Relaxed point defects in Sc5Zr3N8 (R-3m)

Each is one defect in a periodic cell, named by the atoms that it adds and removes. Nearby atoms may have rearranged, and its site needn't be the most stable one. Unless it was free, the lattice is the bulk crystal's, which may come from another functional.

One interstitial Co atom (CoN32Sc20Zr12), relaxed in r2SCAN with the lattice free:
65
Lattice="6.4651 3.7028 -5.3071 6.404 -3.6974 5.2365 0.0259 -7.4503 -5.3071" pbc="T T T"
Sc 6.451 -5.588 -7.983
Sc 8.093 -2.824 -7.974
N 9.621 -3.927 -6.767
N 11.298 -6.514 -6.658
N 6.464 -3.716 -6.651
N 8.062 -6.521 -6.646
N 3.25 -3.739 -6.63
N 4.848 -0.952 -6.604
N 8.024 -0.919 -6.584
N 6.464 1.849 -6.604
Zr 4.841 -4.656 -5.353
Zr 9.686 -7.448 -5.341
Zr 8.059 -4.661 -5.341
Zr 6.423 -1.857 -5.319
Zr 4.84 0.919 -5.285
Zr 8.036 0.937 -5.319
Sc 9.491 -1.765 -4.829
N 3.253 -5.6 -4.06
N 6.494 -5.593 -4.075
N 11.274 -8.362 -4.047
N 9.679 -5.572 -4.033
N 4.829 -2.8 -4.022
N 6.438 -0.003 -3.975
N 7.971 -2.854 -3.948
N 11.272 -2.794 -3.897
Sc 5.027 -6.624 -2.929
Sc 8.088 -6.521 -2.705
Sc 11.277 -6.496 -2.73
Sc 3.243 -3.728 -2.666
Sc 6.45 -3.708 -2.684
Sc 12.877 -3.721 -2.721
Sc 4.816 -0.925 -2.676
Sc 9.652 1.839 -2.684
Sc 9.667 -3.758 -2.634
Sc 7.983 -0.895 -2.582
Sc 11.305 -0.922 -2.634
N 4.963 -4.5 -1.46
N 6.495 -7.472 -1.425
N 8.042 -4.66 -1.351
N 4.819 0.931 -1.353
N 3.202 -1.871 -1.344
N 6.43 -1.854 -1.339
N 9.639 -1.851 -1.347
N 1.614 0.923 -1.323
Co 3.821 -5.928 -1.24
Sc 6.427 -11.124 -0.056
Zr 8.027 -8.356 -0.063
Zr 4.789 -8.299 -0.088
Zr 6.358 -5.58 -0.088
Sc 9.624 -5.586 -0.056
Sc 6.453 -0.012 -0.077
Zr 4.817 -2.781 -0.034
Zr 8.044 -2.796 -0.033
Zr 3.204 0.003 -0.046
N 6.42 -9.266 1.245
N 8.011 -6.509 1.245
N 4.841 -0.959 1.233
N 6.416 -3.728 1.274
N 9.63 -3.714 1.26
N 1.59 -0.914 1.285
N 8.054 -0.936 1.263
N 3.209 -3.608 1.359
Sc 8.015 -4.65 2.578
Sc 6.443 -1.875 2.602
Sc 9.633 -1.848 2.582
